Relaxed point defects in Hf2ZrNi4Si4 (Immm)

Each is one defect in a periodic cell, named by the atoms that it adds and removes. Nearby atoms may have rearranged, and its site needn't be the most stable one. Unless it was free, the lattice is the bulk crystal's, which may come from another functional.

One interstitial P atom (Hf12Ni24PSi24Zr6), relaxed in PBEsol with the lattice free:
67
Lattice="-5.7375 -3.2012 6.3252 -5.7374 3.2012 -6.3252 0 -6.3685 -12.6334" pbc="T T T"
Ni -7.77 -5.084 -14.72
Ni -3.673 -5.084 -14.72
Hf -5.721 -3.05 -14.183
Zr -9.543 -6.336 -12.63
Zr -1.9 -6.336 -12.63
Si -7.646 -4.364 -12.573
Si -3.797 -4.364 -12.573
Hf -5.721 -3.152 -11.03
Ni -7.614 -5.086 -10.398
Ni -3.829 -5.086 -10.398
Ni -7.635 -1.238 -10.392
Ni -3.808 -1.238 -10.392
Si -5.721 -6.368 -9.922
Si -9.525 -6.32 -9.906
Si -1.917 -6.32 -9.906
Si -5.721 0.037 -9.913
Si -7.629 -3.172 -9.032
Si -3.814 -3.172 -9.032
Ni -5.721 -1.901 -8.588
Ni -5.721 1.953 -8.578
Ni -5.721 -8.276 -8.517
Ni -9.529 -4.427 -8.502
Ni -5.721 -4.434 -8.53
Ni -1.914 -4.427 -8.502
Hf -7.625 -6.343 -7.882
Hf -3.818 -6.343 -7.882
Hf -7.647 -0.014 -7.908
Hf -3.796 -0.014 -7.908
Si -5.721 -1.206 -6.42
Si -5.721 1.226 -6.424
Si -5.721 -7.583 -6.285
Si -9.536 -5.12 -6.275
Si -5.721 -5.119 -6.285
Si -1.907 -5.12 -6.275
Zr -11.459 -3.159 -6.273
Zr -7.656 -3.19 -6.321
Zr -3.787 -3.19 -6.321
Si -9.5 -1.222 -6.245
Si -1.943 -1.222 -6.245
Hf -7.625 -6.347 -4.672
Hf -3.818 -6.347 -4.672
Hf -7.522 0.007 -4.644
Hf -3.92 0.007 -4.644
Ni -5.721 -2.207 -4.488
Ni -5.721 2.236 -4.481
Ni -9.537 -1.905 -4.051
Ni -1.906 -1.905 -4.051
Ni -5.721 -8.197 -4.037
Ni -5.721 -4.528 -4.027
Si -7.629 -3.177 -3.572
Si -3.814 -3.177 -3.572
Si -5.721 -1.061 -2.694
Si -9.576 0.039 -2.734
Si -1.867 0.039 -2.734
P -5.721 1.09 -2.739
Si -5.721 -6.366 -2.639
Ni -7.661 -5.105 -2.172
Ni -3.781 -5.105 -2.172
Ni -7.829 -1.266 -2.062
Ni -3.614 -1.266 -2.062
Hf -5.721 -3.33 -1.483
Zr -5.721 0.002 -0.085
Si -7.682 -1.984 0.09
Si -3.76 -1.984 0.09
Hf -5.721 -3.179 1.615
Ni -7.636 -1.246 2.245
Ni -3.806 -1.246 2.245
